Relaxed structures from a DFT study of these cases:
- B in place of one Co atom 0.1 Å below the Co/Si-terminated CoSi(100) surface
- B in place of one Co atom 0.9 Å below the Co/Si-terminated CoSi(100) surface
- B in place of one Co atom 4.3 Å below the Co/Si-terminated CoSi(100) surface

They can include metastable forms, forms that only their symmetry keeps from distorting, and reference structures, such as a clean host or a free molecule. Many lattices were held, and may come from another functional. Learned potentials proposed many of the starting structures, and made any amorphous part.

A slab (1 B, 39 Co and 40 Si atoms), relaxed in rev-vdW-DF2 with the first 24 atoms held:
80
Lattice="8.833 0 0 0 8.833 0 0 0 23.3" pbc="T T F"
Co 3.776 1.568 5.5
Co 8.193 1.568 5.5
Co 3.776 5.985 5.5
Co 8.193 5.985 5.5
Si 2.903 3.722 5.555
Si 7.319 3.722 5.555
Si 2.903 8.139 5.555
Si 7.319 8.139 5.555
Si 1.514 1.514 6.374
Si 5.93 1.514 6.374
Co 0.64 3.776 6.428
Co 5.056 3.776 6.428
Si 1.514 5.93 6.374
Si 5.93 5.93 6.374
Co 0.64 8.193 6.428
Co 5.056 8.193 6.428
Co 2.848 2.848 7.708
Co 7.265 2.848 7.708
Co 2.848 7.265 7.708
Co 7.265 7.265 7.708
Si 3.722 0.695 7.763
Si 8.139 0.695 7.763
Si 3.722 5.111 7.763
Si 8.139 5.111 7.763
Co 1.576 0.629 8.629
Co 5.992 0.63 8.638
Si 0.687 2.891 8.56
Si 5.105 2.892 8.565
Co 1.576 5.05 8.628
Co 5.99 5.051 8.635
Si 0.688 7.308 8.564
Si 5.104 7.31 8.566
Co 3.782 1.552 9.922
Co 8.193 1.553 9.924
Co 3.781 5.973 9.926
Co 8.188 5.975 9.922
Si 2.91 3.712 9.966
Si 7.314 3.704 9.968
Si 2.906 8.125 9.976
Si 7.316 8.125 9.98
Si 1.521 1.499 10.768
Si 5.929 1.505 10.796
Co 0.644 3.763 10.811
Co 5.059 3.76 10.829
Si 1.516 5.922 10.775
Si 5.926 5.926 10.794
Co 0.644 8.173 10.833
Co 5.052 8.177 10.847
Co 2.841 2.842 12.108
Co 7.264 2.842 12.129
Co 2.84 7.241 12.129
Co 7.271 7.257 12.14
Si 3.729 0.683 12.214
Si 8.13 0.662 12.199
Si 3.724 5.079 12.211
Si 8.127 5.086 12.163
Si 0.694 2.853 12.933
Co 1.574 0.644 13.003
Co 5.981 0.654 13.026
Si 5.099 2.899 13.001
Co 1.546 5.003 13.024
Co 5.993 5.063 13.017
Si 0.698 7.298 12.998
Si 5.115 7.3 13.013
Co 8.23 1.588 14.322
Co 8.241 5.887 14.329
Co 3.726 5.961 14.338
Co 3.686 1.628 14.357
Si 7.32 3.713 14.513
Si 7.315 8.134 14.544
Si 2.912 8.157 14.528
Si 2.792 3.785 14.694
B 0.614 4.17 14.737
Co 5.108 3.774 15.106
Co 0.666 8.153 15.11
Co 5.115 8.199 15.115
Si 1.525 1.423 15.205
Si 5.91 1.585 15.179
Si 5.919 5.989 15.177
Si 1.565 6.053 15.248

A slab (1 B, 39 Co and 40 Si atoms), relaxed in rev-vdW-DF2 with the first 24 atoms held:
80
Lattice="8.833 0 0 0 8.833 0 0 0 23.3" pbc="T T F"
Co 3.776 1.568 5.5
Co 8.193 1.568 5.5
Co 3.776 5.985 5.5
Co 8.193 5.985 5.5
Si 2.903 3.722 5.555
Si 7.319 3.722 5.555
Si 2.903 8.139 5.555
Si 7.319 8.139 5.555
Si 1.514 1.514 6.374
Si 5.93 1.514 6.374
Co 0.64 3.776 6.428
Co 5.056 3.776 6.428
Si 1.514 5.93 6.374
Si 5.93 5.93 6.374
Co 0.64 8.193 6.428
Co 5.056 8.193 6.428
Co 2.848 2.848 7.708
Co 7.265 2.848 7.708
Co 2.848 7.265 7.708
Co 7.265 7.265 7.708
Si 3.722 0.695 7.763
Si 8.139 0.695 7.763
Si 3.722 5.111 7.763
Si 8.139 5.111 7.763
Co 1.578 0.629 8.636
Co 5.988 0.634 8.627
Si 0.69 2.888 8.555
Si 5.098 2.894 8.567
Co 5.987 5.049 8.632
Co 1.579 5.051 8.631
Si 0.693 7.311 8.564
Si 5.102 7.308 8.564
Co 3.767 1.562 9.932
Co 8.2 1.553 9.918
Co 3.776 5.969 9.928
Co 8.2 5.976 9.916
Si 2.898 3.704 9.99
Si 7.307 3.711 9.956
Si 2.912 8.137 9.987
Si 7.324 8.128 9.964
Si 1.536 1.502 10.794
Si 5.919 1.504 10.773
Co 0.653 3.755 10.786
Si 1.525 5.928 10.785
Si 5.928 5.916 10.789
Co 0.654 8.186 10.85
Co 5.063 8.182 10.816
Co 5.033 3.755 10.862
Co 7.225 2.839 12.087
Co 2.863 7.268 12.129
Co 7.267 7.263 12.109
Si 8.132 0.655 12.175
Si 3.741 5.101 12.217
Si 8.146 5.111 12.157
Si 3.777 0.686 12.276
Co 2.851 2.795 12.263
Si 0.542 2.918 12.865
Co 5.975 0.665 13.014
Co 1.567 5.055 12.982
Co 6.027 5.061 13.009
Si 0.715 7.292 13.003
Si 5.123 7.327 12.981
Co 1.627 0.649 13.097
Si 5.09 2.861 13.077
B 2.034 2.235 14.124
Co 8.121 1.533 14.278
Co 8.198 5.927 14.302
Co 3.801 6.025 14.333
Si 7.391 3.709 14.534
Si 7.313 8.108 14.488
Si 3.089 3.912 14.603
Si 2.88 8.138 14.64
Co 0.848 3.531 15.049
Si 5.845 1.606 15.137
Co 5.221 3.841 15.144
Co 0.655 8.073 15.148
Co 5.102 8.208 15.088
Si 1.515 5.914 15.175
Si 5.974 6.045 15.165
Si 0.968 1.333 15.789

A slab (1 B, 39 Co and 40 Si atoms), relaxed in rev-vdW-DF2 with the first 24 atoms held:
80
Lattice="8.833 0 0 0 8.833 0 0 0 23.3" pbc="T T F"
Co 3.776 1.568 5.5
Co 8.193 1.568 5.5
Co 3.776 5.985 5.5
Co 8.193 5.985 5.5
Si 2.903 3.722 5.555
Si 7.319 3.722 5.555
Si 2.903 8.139 5.555
Si 7.319 8.139 5.555
Si 1.514 1.514 6.374
Si 5.93 1.514 6.374
Co 0.64 3.776 6.428
Co 5.056 3.776 6.428
Si 1.514 5.93 6.374
Si 5.93 5.93 6.374
Co 0.64 8.193 6.428
Co 5.056 8.193 6.428
Co 2.848 2.848 7.708
Co 7.265 2.848 7.708
Co 2.848 7.265 7.708
Co 7.265 7.265 7.708
Si 3.722 0.695 7.763
Si 8.139 0.695 7.763
Si 3.722 5.111 7.763
Si 8.139 5.111 7.763
Co 1.574 0.631 8.633
Co 5.993 0.63 8.633
Si 0.687 2.89 8.568
Si 5.107 2.894 8.564
Co 1.574 5.048 8.628
Co 5.994 5.047 8.633
Si 0.688 7.308 8.565
Si 5.104 7.309 8.566
Co 3.783 1.559 9.915
Co 8.197 1.551 9.926
Co 3.777 5.974 9.92
Co 8.194 5.967 9.922
Si 2.902 3.706 9.965
Si 7.318 3.702 9.981
Si 2.909 8.139 9.979
Si 7.32 8.125 9.973
Si 1.519 1.496 10.8
Si 5.935 1.507 10.786
Co 0.644 3.75 10.835
Co 5.058 3.753 10.836
Si 1.515 5.916 10.778
Si 5.929 5.914 10.787
Co 0.642 8.176 10.832
Co 5.058 8.188 10.83
Co 2.87 2.835 12.122
Co 7.255 2.823 12.138
Co 2.841 7.259 12.12
Co 7.248 7.251 12.116
Si 3.759 0.719 12.249
Si 8.145 0.664 12.213
Si 3.734 5.093 12.172
Si 8.134 5.07 12.193
Co 1.602 0.626 13.043
Co 5.985 0.656 13.03
Si 5.056 2.843 13.042
Si 0.728 2.851 13
Co 1.566 5.061 12.985
Co 5.997 5.053 13.016
Si 0.654 7.284 12.971
Si 5.111 7.325 12.989
Co 8.182 1.545 14.334
Co 3.77 5.961 14.283
Co 8.118 5.962 14.32
Si 2.947 3.743 14.438
Si 7.345 3.702 14.534
Si 2.773 7.964 14.481
Si 7.22 8.162 14.609
Co 0.765 3.71 15.093
Co 5.093 3.813 15.097
Co 0.61 8.14 15.065
Co 4.914 8.318 15.092
Si 5.768 1.624 15.159
Si 1.441 5.943 15.165
Si 5.898 6.035 15.174
Si 1.595 1.495 15.269
B 3.565 0.824 15.485

A slab (1 B, 39 Co and 40 Si atoms), relaxed in rev-vdW-DF2 with the first 24 atoms held:
80
Lattice="8.833 0 0 0 8.833 0 0 0 23.3" pbc="T T F"
Co 3.776 1.568 5.5
Co 8.193 1.568 5.5
Co 3.776 5.985 5.5
Co 8.193 5.985 5.5
Si 2.903 3.722 5.555
Si 7.319 3.722 5.555
Si 2.903 8.139 5.555
Si 7.319 8.139 5.555
Si 1.514 1.514 6.374
Si 5.93 1.514 6.374
Co 0.64 3.776 6.428
Co 5.056 3.776 6.428
Si 1.514 5.93 6.374
Si 5.93 5.93 6.374
Co 0.64 8.193 6.428
Co 5.056 8.193 6.428
Co 2.848 2.848 7.708
Co 7.265 2.848 7.708
Co 2.848 7.265 7.708
Co 7.265 7.265 7.708
Si 3.722 0.695 7.763
Si 8.139 0.695 7.763
Si 3.722 5.111 7.763
Si 8.139 5.111 7.763
Co 1.573 0.626 8.642
Co 5.997 0.624 8.631
Si 0.687 2.895 8.562
Si 5.107 2.898 8.566
Co 1.57 5.055 8.638
Co 5.999 5.056 8.641
Si 0.683 7.317 8.568
Si 5.107 7.307 8.559
Co 3.789 1.551 9.918
Co 8.197 1.557 9.917
Co 3.794 5.986 9.917
Co 8.185 5.99 9.932
Si 2.912 3.716 9.963
Si 7.315 3.707 9.964
Si 2.91 8.129 9.973
Si 7.283 8.088 10.026
Si 1.515 1.508 10.779
Si 5.939 1.499 10.782
Co 0.638 3.773 10.812
Co 5.061 3.778 10.823
Si 1.507 5.935 10.784
Si 5.994 5.984 10.835
Co 0.59 8.178 10.864
Co 5.086 8.162 10.853
Co 2.852 2.844 12.104
Co 7.25 2.857 12.103
Si 8.101 5.142 12.149
Co 2.835 7.262 12.11
Si 3.732 0.664 12.188
Si 8.131 0.67 12.205
Si 3.729 5.112 12.17
Co 1.573 0.641 12.992
Co 6.018 0.641 12.997
Si 0.713 2.925 12.961
Si 5.104 2.885 12.977
Co 1.591 5.076 13.002
Co 5.991 5.062 12.97
Si 0.666 7.304 12.982
Si 5.251 7.276 12.972
Co 3.737 1.54 14.303
Co 8.158 1.656 14.265
Co 8.196 5.928 14.301
Co 3.739 6.026 14.283
Si 2.903 3.726 14.498
Si 7.313 3.767 14.547
Si 2.89 8.166 14.55
B 7.214 8.767 14.515
Co 0.392 8.269 15.002
Co 5.076 3.749 15.095
Co 0.719 3.79 15.087
Si 5.876 5.88 15.141
Co 5.313 8.182 15.089
Si 1.466 1.567 15.158
Si 5.904 1.616 15.179
Si 1.487 6.044 15.152
Si 7.403 7.443 16.069

A slab (1 B, 39 Co and 40 Si atoms), relaxed in rev-vdW-DF2 with the first 24 atoms held:
80
Lattice="8.833 0 0 0 8.833 0 0 0 23.3" pbc="T T F"
Co 3.776 1.568 5.5
Co 8.193 1.568 5.5
Co 3.776 5.985 5.5
Co 8.193 5.985 5.5
Si 2.903 3.722 5.555
Si 7.319 3.722 5.555
Si 2.903 8.139 5.555
Si 7.319 8.139 5.555
Si 1.514 1.514 6.374
Si 5.93 1.514 6.374
Co 0.64 3.776 6.428
Co 5.056 3.776 6.428
Si 1.514 5.93 6.374
Si 5.93 5.93 6.374
Co 0.64 8.193 6.428
Co 5.056 8.193 6.428
Co 2.848 2.848 7.708
Co 7.265 2.848 7.708
Co 2.848 7.265 7.708
Co 7.265 7.265 7.708
Si 3.722 0.695 7.763
Si 8.139 0.695 7.763
Si 3.722 5.111 7.763
Si 8.139 5.111 7.763
Co 1.572 0.631 8.639
Co 5.997 0.629 8.631
Si 0.685 2.894 8.564
Si 5.107 2.897 8.567
Co 1.569 5.053 8.638
Co 6 5.053 8.643
Si 0.682 7.318 8.568
Si 5.108 7.308 8.556
Co 3.789 1.553 9.921
Co 8.192 1.556 9.922
Co 3.79 5.983 9.911
Co 8.181 5.988 9.932
Si 2.91 3.712 9.967
Si 7.311 3.701 9.974
Si 2.908 8.133 9.963
Si 7.285 8.09 10.025
Si 1.516 1.508 10.782
Si 5.936 1.499 10.794
Co 0.635 3.76 10.818
Co 5.069 3.772 10.832
Si 1.503 5.936 10.779
Si 5.991 5.986 10.826
Co 5.084 8.171 10.833
Co 0.596 8.183 10.856
Co 2.851 2.842 12.117
Co 7.245 2.842 12.135
Si 3.713 5.096 12.142
Si 8.114 5.134 12.135
Co 2.842 7.274 12.098
Si 3.744 0.684 12.199
Si 8.131 0.675 12.201
Si 5.175 7.291 12.927
Co 6.018 0.62 13.015
Co 1.575 0.665 13.002
Si 0.684 2.905 12.981
Si 5.117 2.922 13.021
Co 1.579 5.066 12.986
Co 6.005 5.092 12.977
Si 0.699 7.315 12.984
Co 8.134 6.015 14.225
Co 3.792 1.58 14.325
Co 8.127 1.581 14.318
Co 3.71 6.004 14.25
Si 2.917 3.74 14.517
Si 2.898 8.17 14.504
Si 7.313 3.77 14.56
Si 7.295 8.151 14.624
B 6.024 6.147 14.659
Co 0.698 3.78 15.081
Co 5.132 4.054 15.15
Si 1.461 6.008 15.141
Co 5.116 8.006 15.133
Co 0.677 8.214 15.072
Si 5.906 1.55 15.196
Si 1.484 1.586 15.161
Si 4.78 6.041 16.318

A slab (1 B, 39 Co and 40 Si atoms), relaxed in rev-vdW-DF2 with the first 24 atoms held:
80
Lattice="8.833 0 0 0 8.833 0 0 0 23.3" pbc="T T F"
Co 3.776 1.568 5.5
Co 8.193 1.568 5.5
Co 3.776 5.985 5.5
Co 8.193 5.985 5.5
Si 2.903 3.722 5.555
Si 7.319 3.722 5.555
Si 2.903 8.139 5.555
Si 7.319 8.139 5.555
Si 1.514 1.514 6.374
Si 5.93 1.514 6.374
Co 0.64 3.776 6.428
Co 5.056 3.776 6.428
Si 1.514 5.93 6.374
Si 5.93 5.93 6.374
Co 0.64 8.193 6.428
Co 5.056 8.193 6.428
Co 2.848 2.848 7.708
Co 7.265 2.848 7.708
Co 2.848 7.265 7.708
Co 7.265 7.265 7.708
Si 3.722 0.695 7.763
Si 8.139 0.695 7.763
Si 3.722 5.111 7.763
Si 8.139 5.111 7.763
Si 5.097 2.889 8.55
Si 5.094 7.278 8.526
Co 1.572 0.631 8.638
Si 0.69 2.896 8.558
Co 1.581 5.054 8.632
Co 5.982 5.051 8.631
Si 0.728 7.289 8.558
Co 5.967 0.543 8.804
Co 3.757 1.559 9.914
Co 8.208 1.574 9.916
Co 8.21 5.948 9.933
Co 3.811 6.021 9.931
Si 7.519 8.109 9.868
Si 2.885 3.723 9.967
Si 7.33 3.72 9.962
Si 2.945 8.168 10.012
Si 1.508 1.526 10.786
Si 5.896 1.64 10.784
Co 0.648 3.768 10.832
Co 5.026 3.777 10.813
Si 1.531 5.922 10.792
Si 5.935 5.885 10.775
Co 0.682 8.179 10.857
B 5.85 8.38 11.087
Si 3.701 0.642 12.116
Co 2.834 2.849 12.118
Co 7.262 2.87 12.129
Co 2.855 7.275 12.12
Co 7.202 7.283 12.052
Si 8.168 0.705 12.183
Si 3.716 5.109 12.199
Si 8.142 5.092 12.195
Co 5.94 0.57 12.859
Co 1.574 0.659 13.016
Si 0.697 2.909 13.01
Si 5.1 2.913 12.991
Co 1.568 5.084 13.018
Co 5.966 5.096 12.993
Si 0.703 7.325 13.021
Si 5.034 7.297 13.026
Co 3.739 1.567 14.257
Co 8.12 1.565 14.292
Co 3.69 5.974 14.34
Co 8.128 6.012 14.281
Si 2.888 3.725 14.529
Si 7.306 3.749 14.513
Si 2.873 8.172 14.58
Si 7.289 8.179 14.556
Co 0.67 3.799 15.11
Co 5.101 3.787 15.096
Co 0.662 8.224 15.113
Co 5.085 8.216 15.094
Si 1.46 1.593 15.179
Si 5.886 1.572 15.153
Si 1.444 6.021 15.191
Si 5.874 6.012 15.173

A slab (1 B, 39 Co and 40 Si atoms), relaxed in rev-vdW-DF2 with the first 24 atoms held:
80
Lattice="8.833 0 0 0 8.833 0 0 0 23.3" pbc="T T F"
Co 3.776 1.568 5.5
Co 8.193 1.568 5.5
Co 3.776 5.985 5.5
Co 8.193 5.985 5.5
Si 2.903 3.722 5.555
Si 7.319 3.722 5.555
Si 2.903 8.139 5.555
Si 7.319 8.139 5.555
Si 1.514 1.514 6.374
Si 5.93 1.514 6.374
Co 0.64 3.776 6.428
Co 5.056 3.776 6.428
Si 1.514 5.93 6.374
Si 5.93 5.93 6.374
Co 0.64 8.193 6.428
Co 5.056 8.193 6.428
Co 2.848 2.848 7.708
Co 7.265 2.848 7.708
Co 2.848 7.265 7.708
Co 7.265 7.265 7.708
Si 3.722 0.695 7.763
Si 8.139 0.695 7.763
Si 3.722 5.111 7.763
Si 8.139 5.111 7.763
Si 5.107 7.302 8.509
Co 1.558 0.644 8.636
Si 0.686 2.893 8.569
Si 5.093 2.865 8.556
Co 5.976 5.019 8.604
Si 0.695 7.307 8.575
Co 5.976 0.602 8.664
Co 1.601 5.058 8.666
Co 3.774 1.522 9.941
Co 8.182 1.522 9.939
Si 7.32 3.641 9.948
Co 8.19 5.952 9.937
Si 7.34 8.126 9.936
Si 2.882 3.695 9.985
Co 3.866 6.059 9.971
Si 2.906 8.185 9.973
Si 5.875 1.443 10.835
Si 1.487 1.501 10.808
Co 5.013 3.702 10.843
Co 0.629 3.761 10.834
Si 6.04 5.664 10.755
Si 1.511 5.93 10.813
Co 0.63 8.153 10.869
B 4.862 7.29 11.216
Co 6.939 7.28 12.001
Co 2.818 2.835 12.14
Co 7.234 2.834 12.125
Co 2.986 7.283 12.066
Si 3.767 0.685 12.17
Si 8.099 0.651 12.213
Si 8.122 5.101 12.212
Si 3.728 5.05 12.269
Co 1.591 0.624 13.011
Si 0.673 2.901 13.004
Co 1.558 5.102 13.013
Si 0.703 7.315 13.015
Co 5.959 0.656 13.055
Si 5.103 2.891 13.051
Co 5.974 5.048 13.07
Si 5.07 7.354 13.265
Co 3.708 1.569 14.328
Co 8.128 1.582 14.316
Co 8.1 6.04 14.286
Co 3.69 5.965 14.396
Si 2.868 3.727 14.563
Si 7.281 3.747 14.566
Si 2.874 8.172 14.628
Si 7.271 8.199 14.642
Co 0.652 3.801 15.102
Co 0.654 8.216 15.104
Si 1.453 1.589 15.173
Co 5.071 3.782 15.164
Si 1.421 6.016 15.193
Si 5.87 1.608 15.253
Si 5.866 5.984 15.287
Co 5.074 8.247 15.268
